Relaxed structures from a DFT study of P substituting for Sc at the coincidence interface of Al3Sc(111) with O-terminated α-quartz SiO2(0001)

They can include metastable forms and reference structures, such as a clean host or a free molecule. Learned potentials proposed many of the starting structures, and made any amorphous part.

A periodic cell (Al60O48Sc20Si20), relaxed in r2SCAN with the first 24 atoms held:
148
Lattice="8.6688 5.0049 0 -8.6688 5.0049 0 -0.9895 0.6145 26.0755" pbc="T T T"
Si -1.861 3.516 21.544
Si -6.321 6.066 21.567
Si 2.376 6.011 21.687
Si -1.43 8.113 21.749
O 2.099 2.583 21.96
O -2.145 4.993 22.058
O 1.904 7.372 22.425
O -1.345 9.436 22.685
O -1.459 2.54 22.798
O 2.559 5.065 23.048
O -6.461 5.19 22.994
O -0.917 7.055 22.97
Al 2.22 3.282 23.623
Al -2.137 5.674 23.707
Al 2.312 8.431 23.849
Sc 6.624 5.895 24.072
Al -0.446 3.307 24.202
Sc 0.767 5.935 24.161
Al -0.732 8.459 24.285
Al -3.807 3.241 24.42
Al 3.835 5.717 24.376
Sc -4.898 5.806 24.434
Al -7.719 5.936 24.428
Al -3.647 8.241 24.405
Sc -1.096 3.614 0.4
Al 3.305 6.047 0.423
Al 0.325 1.082 0.509
Al 1.817 3.61 0.501
Al 0.342 6.059 0.499
Sc 1.795 8.503 0.453
Al -1.131 8.587 0.48
Al -3.985 3.557 0.634
Al -5.433 6.03 0.582
Al 6.161 6.04 0.574
Al -2.558 6.086 0.627
Sc 4.654 3.519 0.65
Al -1.106 1.907 2.868
Sc 1.777 1.9 2.883
Al -5.463 4.384 2.903
Al -2.547 4.378 2.908
Al 0.322 4.399 2.864
Al 3.199 4.407 2.899
Al 6.113 4.404 2.933
Al -4.001 6.886 2.94
Sc -1.106 6.917 2.887
Al 1.77 6.897 2.878
Sc 4.653 6.881 2.905
Al 0.332 9.412 2.882
Al 0.31 2.745 5.247
Al -2.576 2.742 5.26
Al 3.193 2.733 5.266
Al -6.912 5.24 5.261
Sc -4.017 5.232 5.261
Al -1.131 5.246 5.267
Sc 1.752 5.246 5.251
Al 4.643 5.247 5.268
Sc 7.539 5.248 5.252
Al -2.569 7.738 5.268
Al 0.32 7.746 5.256
Al 3.202 7.738 5.273
Al 0.269 1.065 7.61
Al -4.041 3.586 7.62
Sc -1.151 3.583 7.647
Al 1.725 3.592 7.609
Sc 4.612 3.579 7.631
Al -5.464 6.071 7.606
Al -2.606 6.075 7.637
Al 0.295 6.079 7.636
Al 3.177 6.074 7.612
Al 6.065 6.089 7.615
Al -1.151 8.563 7.587
Sc 1.75 8.574 7.683
Sc 1.697 1.91 9.879
Al 6.03 4.391 9.929
Sc 4.584 6.885 9.918
Al -4.068 6.896 10.008
Sc -1.148 6.992 9.994
Al 0.264 9.453 9.972
Al -1.195 1.957 10.103
Al -5.399 4.435 10.089
Al 0.297 4.444 10.054
Al 3.069 4.407 10.077
Al -2.612 4.46 10.079
Al 1.736 6.855 10.148
Al -6.998 5.386 12.141
Al 4.67 4.468 12.213
Sc 7.393 5.092 12.256
Sc -2.883 2.857 12.387
Al 2.315 2.958 12.381
Al -1.936 5.754 12.377
Al 2.804 8.022 12.4
Al 0.328 6.908 12.457
O 3.982 3.094 13.293
O -8.301 5.156 13.481
O -0.391 5.507 13.5
O 5.581 5.716 13.501
O -3.141 5.922 13.617
O -4.578 2.788 13.657
O 1.318 3.51 13.68
O 1.273 7.745 13.849
Si -4.108 6.948 14.342
Si 0.245 4.344 14.475
Si 4.632 6.558 14.575
Si 0.549 9.004 14.618
O -0.968 3.37 15.017
O -5.327 6.089 14.993
O 3.454 5.598 15.062
O -0.919 8.505 15.083
O -3.4 7.776 15.538
O -3.212 2.278 15.752
O 0.936 5.053 15.769
O -7.394 4.729 15.856
Si -2.025 8.216 16.241
Si -1.9 3.053 16.319
Si -6.064 5.536 16.319
Si 2.396 5.489 16.294
O 2.278 6.959 16.948
O -2.202 4.459 17.05
O 6.351 4.586 17.034
O -5.266 4.399 17.158
O -1.518 7.039 17.217
O 3.018 4.391 17.299
O -6.341 6.797 17.285
O -1.275 2.011 17.392
Si 2.911 8.068 17.94
Si -1.695 5.651 18.032
Si 7.028 5.598 18.104
Si 2.765 3.065 18.191
O -0.246 5.29 18.647
O 4.219 7.441 18.621
O -0.261 9.936 18.572
O -4.57 7.749 19.049
O 1.807 8.388 19.07
O 1.535 3.389 19.161
O -2.793 5.834 19.205
O 6.025 5.767 19.373
Si 0.609 9.24 19.729
Si 0.454 4.385 19.797
Si 4.865 6.761 19.926
Si -3.754 6.791 20.087
O -0.665 3.457 20.465
O -7.436 5.424 20.607
O -0.335 8.229 20.567
O 3.712 5.995 20.783
O -3.187 2.886 20.864
O 1.142 5.399 20.858
O -4.832 5.894 20.915
O -2.848 7.719 21.081

A periodic cell (Al60O48PSc19Si20), relaxed in r2SCAN with the first 24 atoms held:
148
Lattice="8.6688 5.0049 0 -8.6688 5.0049 0 -0.9895 0.6145 26.0755" pbc="T T T"
Si -1.861 3.516 21.544
Si -6.321 6.066 21.567
Si 2.376 6.011 21.687
Si -1.43 8.113 21.749
O 2.099 2.583 21.96
O -2.145 4.993 22.058
O 1.904 7.372 22.425
O -1.345 9.436 22.685
O -1.459 2.54 22.798
O 2.559 5.065 23.048
O -6.461 5.19 22.994
O -0.917 7.055 22.97
Al 2.22 3.282 23.623
Al -2.137 5.674 23.707
Al 2.312 8.431 23.849
Sc 6.624 5.895 24.072
Al -0.446 3.307 24.202
Sc 0.767 5.935 24.161
Al -0.732 8.459 24.285
Al -3.807 3.241 24.42
Al 3.835 5.717 24.376
Sc -4.898 5.806 24.434
Al -7.719 5.936 24.428
Al -3.647 8.241 24.405
Sc -1.066 3.626 0.391
Al 3.334 6.058 0.422
Sc 1.827 8.513 0.444
Al 0.355 1.095 0.506
Al 1.853 3.619 0.491
Al 0.376 6.071 0.497
Al -1.099 8.6 0.474
Al -3.951 3.574 0.639
Al -5.405 6.046 0.574
Al -2.524 6.098 0.616
Al 6.194 6.051 0.571
Sc 4.69 3.534 0.651
Al -1.048 1.933 2.859
Sc 1.837 1.927 2.871
Al -5.406 4.408 2.897
Al -2.487 4.399 2.898
Al 0.379 4.422 2.855
Al 3.261 4.43 2.897
Al 6.167 4.427 2.927
Al -3.943 6.907 2.936
Sc -1.05 6.944 2.867
Al 1.831 6.92 2.871
Sc 4.713 6.903 2.906
Al 0.39 9.436 2.868
Al 0.395 2.78 5.224
Al -6.833 5.273 5.236
Al -1.042 5.275 5.23
Sc 1.848 5.279 5.246
Sc 7.612 5.291 5.24
Al -2.493 7.773 5.248
Al 0.396 7.778 5.224
Al -2.495 2.768 5.263
Al 3.28 2.765 5.256
Sc -3.935 5.249 5.26
Al 4.731 5.276 5.278
Al 3.285 7.767 5.264
Al 0.383 1.103 7.564
Sc -1.031 3.625 7.609
Al 1.847 3.64 7.592
Al -5.376 6.098 7.574
Al -2.496 6.124 7.561
Al 0.423 6.104 7.573
Al -1.052 8.626 7.551
Sc 1.837 8.604 7.621
Al -3.94 3.619 7.674
Sc 4.731 3.617 7.658
Al 3.302 6.117 7.657
Al 6.179 6.117 7.678
Sc 1.816 1.98 9.828
Sc -0.985 6.961 9.825
Al -4 6.918 9.936
Al 0.312 9.473 9.899
Al -5.406 4.486 10.027
Al 0.41 4.466 10.019
Al -2.494 4.606 10.002
Sc 4.701 6.932 10.043
Al -1.011 1.966 10.115
Al 6.204 4.4 10.105
Al 3.233 4.456 10.172
Al 1.839 6.905 10.173
P -2.452 3.077 11.742
Al -7.172 5.44 12.037
Al -2.43 6.99 12.065
Al 2.251 2.963 12.38
Al 0.154 6.669 12.437
Al 4.899 4.493 12.49
Al 2.623 8.146 12.494
Sc -1.058 1.877 13.306
O -8.554 5.215 13.34
O 3.732 3.275 13.495
O -3.168 6.322 13.491
O 0.916 3.083 13.598
O 1.074 7.841 13.64
O -0.148 5.47 13.671
O 5.606 5.717 13.704
O 3.796 7.75 13.686
Si -4.223 7.072 14.408
Si 0.262 4.231 14.542
Si 4.54 6.659 14.547
Si 0.353 9.054 14.468
O -5.338 6.042 14.971
O -1.02 3.263 15.063
O 3.471 5.599 15.137
O -1.031 8.486 15.067
O -7.517 4.793 15.673
O -3.511 7.78 15.677
O -3.339 2.412 15.753
O 1.097 4.656 15.852
Si -6.156 5.482 16.245
Si -2.09 8.241 16.272
Si -2.03 3.099 16.371
Si 2.467 5.357 16.362
O -5.426 4.277 17.043
O -2.216 4.558 17.008
O 6.336 4.637 17.032
O 2.169 6.794 17.044
O -6.365 6.729 17.261
O -1.536 7.105 17.282
O -1.399 2.074 17.45
O 3.154 4.312 17.375
Si 2.824 7.986 17.921
Si 6.986 5.627 18.128
Si -1.69 5.692 18.053
Si 2.766 2.976 18.198
O -0.242 5.28 18.632
O 4.173 7.45 18.617
O -0.28 9.996 18.575
O 1.512 3.352 19.124
O -4.603 7.629 19.087
O 1.752 8.379 19.054
O -2.768 5.795 19.251
O 5.986 5.758 19.398
Si 0.586 9.263 19.717
Si 0.461 4.369 19.781
Si 4.841 6.781 19.923
Si -3.745 6.735 20.134
O -0.66 3.459 20.468
O -7.425 5.43 20.593
O -0.358 8.251 20.552
O -3.188 2.907 20.845
O 1.162 5.385 20.835
O 3.713 6.008 20.795
O -4.813 5.848 20.98
O -2.852 7.705 21.097

A slab (Al60O48PSc19Si20, net moment 1.6 μB), relaxed in r2SCAN with the first 24 atoms held:
148
Lattice="8.6688 5.0049 0 -8.6688 5.0049 0 0 0 38.53" pbc="T T F"
Si -1.861 3.516 15.063
Si -6.321 6.066 15.087
Si 2.376 6.011 15.206
Si -1.43 8.113 15.268
O 2.099 2.583 15.479
O -2.145 4.993 15.578
O 1.904 7.372 15.944
O 7.324 4.431 16.205
O -1.459 2.54 16.318
O -6.461 5.19 16.513
O -0.917 7.055 16.489
O 2.559 5.065 16.567
Al 2.22 3.282 17.142
Al -2.137 5.674 17.226
Al 2.312 8.431 17.369
Sc 6.624 5.895 17.591
Al -0.446 3.307 17.721
Sc 0.767 5.935 17.681
Al -0.732 8.459 17.805
Al 0.95 0.931 17.948
Al -3.807 3.241 17.94
Al 5.022 3.236 17.925
Al 3.835 5.717 17.895
Sc -4.898 5.806 17.953
O -3.626 6.888 6.495
O 5.611 6.52 6.591
O 0.317 4.586 6.688
O 1.135 9.07 6.748
O 3.016 3.184 7.557
O 6.407 5.556 7.61
O 1.836 8.014 7.749
Si -4.369 7.157 7.882
O 1.748 2.618 8.003
Si 0.679 3.913 8.088
Si 5.176 6.474 8.147
Si 0.676 9.011 8.297
O 3.815 5.806 8.624
O -4.992 5.877 8.665
O -0.74 8.435 8.747
O -0.55 3.213 8.885
O -3.35 7.869 8.939
O 1.305 5.024 9.097
O -3.14 2.675 9.155
O -7.521 5.138 9.351
Si 2.665 5.577 9.722
Si -2.022 8.303 9.709
Si -6.053 5.648 9.839
Si -1.787 3.174 9.89
O 2.299 6.987 10.439
O -2.107 4.62 10.539
O 6.355 4.719 10.456
O 2.463 1.957 10.774
O -5.456 4.478 10.8
O 3.228 4.531 10.846
O -1.648 7.22 10.861
O -1.454 2.135 11.103
Si 2.852 8.081 11.474
Si 6.97 5.641 11.629
Si -1.726 5.785 11.572
Si 2.834 3.217 11.693
O 8.357 4.978 12.121
O 4.173 7.491 12.187
O -0.294 5.45 12.255
O 1.536 3.552 12.592
O 1.724 8.307 12.619
O 4.063 2.845 12.698
O -2.844 5.863 12.757
O 5.951 5.701 12.913
Si 0.579 9.247 13.227
Si 0.43 4.46 13.297
Si 4.848 6.76 13.435
Si -3.78 6.828 13.636
O -0.646 3.489 14.002
O -7.425 5.408 14.133
O -0.359 8.246 14.097
O 3.716 5.998 14.339
O -3.176 2.856 14.41
O 1.115 5.399 14.443
O -4.817 5.903 14.501
O -2.872 7.712 14.687
Sc -2.071 4.225 19.991
Al 2.334 6.657 20.022
Sc 0.827 9.115 20.048
Al -0.651 1.692 20.105
Al 0.845 4.219 20.104
Al 6.564 4.192 20.078
Al -0.624 6.668 20.104
Al 2.267 1.638 20.18
Al -4.954 4.171 20.239
Al -3.531 6.698 20.223
Al 5.187 6.652 20.174
Sc 3.683 4.129 20.252
Al -2.069 2.51 22.463
Sc 0.821 2.509 22.481
Al 3.712 2.482 22.54
Al -6.421 4.99 22.509
Al -3.51 4.986 22.504
Al -0.635 5.008 22.457
Al 2.24 5.014 22.5
Al 5.154 5.011 22.532
Al 8.047 5.013 22.475
Sc -2.063 7.526 22.484
Al 0.814 7.504 22.476
Sc 3.693 7.486 22.511
Al 0.814 0.832 24.845
Al -0.633 3.343 24.835
Al -0.614 8.351 24.846
Al -3.528 3.337 24.855
Al 2.256 3.344 24.859
Al 5.155 3.338 24.863
Sc -4.97 5.836 24.881
Sc 6.594 5.843 24.856
Al -2.071 5.851 24.85
Sc 0.82 5.851 24.857
Al 3.703 5.851 24.877
Al 2.266 8.339 24.882
Al -0.653 1.676 27.205
Al 2.269 1.666 27.233
Sc -2.077 4.178 27.159
Al 0.803 4.191 27.22
Sc 3.696 4.166 27.214
Al 6.59 4.181 27.211
Al -3.52 6.66 27.231
Al -0.62 6.668 27.231
Al 5.125 6.687 27.23
Sc 0.812 9.184 27.24
Al -4.964 4.165 27.266
Al 2.261 6.686 27.283
Sc 0.789 2.501 29.503
Al -2.073 2.583 29.519
Sc -2.05 7.542 29.53
Al 3.742 2.458 29.645
Al -3.509 5.046 29.642
Al -0.644 5.027 29.65
Al 5.095 4.997 29.593
Al 8.006 5.085 29.612
Al -6.359 5.042 29.7
Al 2.159 4.978 29.715
Sc 3.722 7.495 29.714
Al 0.799 7.462 29.782
Al 0.745 0.884 31.949
Al 2.352 3.067 31.861
Al 5.174 3.432 31.868
Sc 6.278 6.201 31.913
Al 2.093 8.535 31.922
Al -0.738 8.677 31.944
Al 3.485 5.438 31.997
P 4.109 7.572 32.593

A slab (Al60O48PSc19Si20, net moment 1.6 μB), relaxed in r2SCAN with the first 24 atoms held:
148
Lattice="8.6688 5.0049 0 -8.6688 5.0049 0 0 0 38.53" pbc="T T F"
Si -1.861 3.516 15.063
Si -6.321 6.066 15.087
Si 2.376 6.011 15.206
Si -1.43 8.113 15.268
O 2.099 2.583 15.479
O -2.145 4.993 15.578
O 1.904 7.372 15.944
O 7.324 4.431 16.205
O -1.459 2.54 16.318
O -6.461 5.19 16.513
O -0.917 7.055 16.489
O 2.559 5.065 16.567
Al 2.22 3.282 17.142
Al -2.137 5.674 17.226
Al 2.312 8.431 17.369
Sc 6.624 5.895 17.591
Al -0.446 3.307 17.721
Sc 0.767 5.935 17.681
Al -0.732 8.459 17.805
Al 0.95 0.931 17.948
Al -3.807 3.241 17.94
Al 5.022 3.236 17.925
Al 3.835 5.717 17.895
Sc -4.898 5.806 17.953
O -3.62 6.888 6.499
O 5.615 6.52 6.591
O 0.318 4.586 6.686
O 1.13 9.074 6.746
O 3.017 3.185 7.554
O 6.412 5.556 7.609
O 1.834 8.017 7.743
Si -4.369 7.158 7.883
O 1.75 2.621 8.003
Si 0.68 3.916 8.086
Si 5.18 6.473 8.148
Si 0.674 9.012 8.296
O 3.82 5.802 8.624
O -4.994 5.879 8.665
O -0.739 8.431 8.749
O -0.549 3.215 8.884
O -3.35 7.87 8.942
O 1.306 5.029 9.094
O -3.137 2.673 9.156
O -7.522 5.138 9.35
Si 2.668 5.578 9.721
Si -2.021 8.302 9.71
Si -6.056 5.65 9.839
Si -1.785 3.174 9.89
O 2.304 6.989 10.436
O -2.106 4.62 10.539
O 6.357 4.72 10.455
O 2.458 1.959 10.776
O -5.456 4.481 10.8
O 3.226 4.532 10.847
O -1.649 7.219 10.863
O -1.449 2.136 11.103
Si 2.853 8.083 11.473
Si 6.972 5.641 11.628
Si -1.724 5.784 11.573
Si 2.835 3.217 11.694
O 8.357 4.976 12.121
O 4.175 7.496 12.188
O -0.291 5.449 12.254
O 1.541 3.552 12.599
O 1.724 8.306 12.618
O 4.067 2.843 12.694
O -2.841 5.86 12.759
O 5.951 5.702 12.911
Si 0.579 9.247 13.227
Si 0.431 4.46 13.298
Si 4.848 6.761 13.435
Si -3.779 6.827 13.635
O -0.648 3.489 14
O -7.425 5.407 14.133
O -0.358 8.246 14.097
O 3.714 5.998 14.336
O -3.177 2.853 14.414
O 1.112 5.4 14.446
O -4.817 5.903 14.5
O -2.872 7.712 14.687
Sc -2.07 4.223 19.999
Al 2.332 6.655 20.022
Sc 0.827 9.113 20.044
Al -0.65 1.692 20.104
Al 0.846 4.216 20.1
Al 6.565 4.189 20.078
Al -0.625 6.666 20.102
Al 2.266 1.638 20.178
Al -4.954 4.171 20.241
Al -3.532 6.696 20.224
Al 5.19 6.651 20.175
Sc 3.683 4.128 20.252
Al -2.065 2.51 22.469
Sc 0.821 2.508 22.479
Al 3.713 2.482 22.543
Al -6.417 4.989 22.503
Al -3.506 4.982 22.508
Al -0.635 5.003 22.462
Al 2.242 5.01 22.501
Al 5.156 5.008 22.531
Al 8.048 5.01 22.472
Sc -2.063 7.521 22.481
Al 0.815 7.5 22.47
Sc 3.698 7.483 22.513
Al 0.816 0.841 24.838
Al -0.628 8.341 24.838
Al -3.512 3.334 24.872
Al -0.627 3.34 24.858
Al 2.254 3.344 24.864
Al 5.159 3.333 24.869
Sc -4.965 5.83 24.882
Al -2.074 5.834 24.858
Sc 0.81 5.844 24.851
Al 3.707 5.839 24.876
Sc 6.603 5.842 24.856
Al 2.264 8.333 24.866
Al -0.635 1.677 27.217
Al 2.258 1.707 27.2
Sc -2.096 4.167 27.244
Al 0.802 4.205 27.242
Sc 3.703 4.191 27.238
Al 6.597 4.182 27.201
Al -0.643 6.65 27.229
Al -3.528 6.678 27.227
Al 2.262 6.668 27.232
Al 5.15 6.677 27.241
Sc 0.817 9.163 27.192
Al -4.96 4.179 27.25
Sc 0.798 2.531 29.543
Al -6.393 5.072 29.463
Sc -2.072 7.549 29.531
Al -2.067 2.517 29.633
Al 3.729 2.463 29.58
Al 5.115 5.012 29.642
Al 8.137 5 29.589
Al 0.769 7.421 29.604
Sc 3.713 7.506 29.617
Al -0.654 5.033 29.713
Al 2.225 5.014 29.813
Al -3.527 5.057 29.843
P -5.384 4.41 31.557
Al 1.175 0.709 31.832
Al 2.442 3.161 31.823
Al 5.182 3.343 31.879
Sc 6.742 5.792 31.901
Al -0.447 8.371 31.931
Al 3.803 5.525 32.143
Al 2.02 7.4 32.061
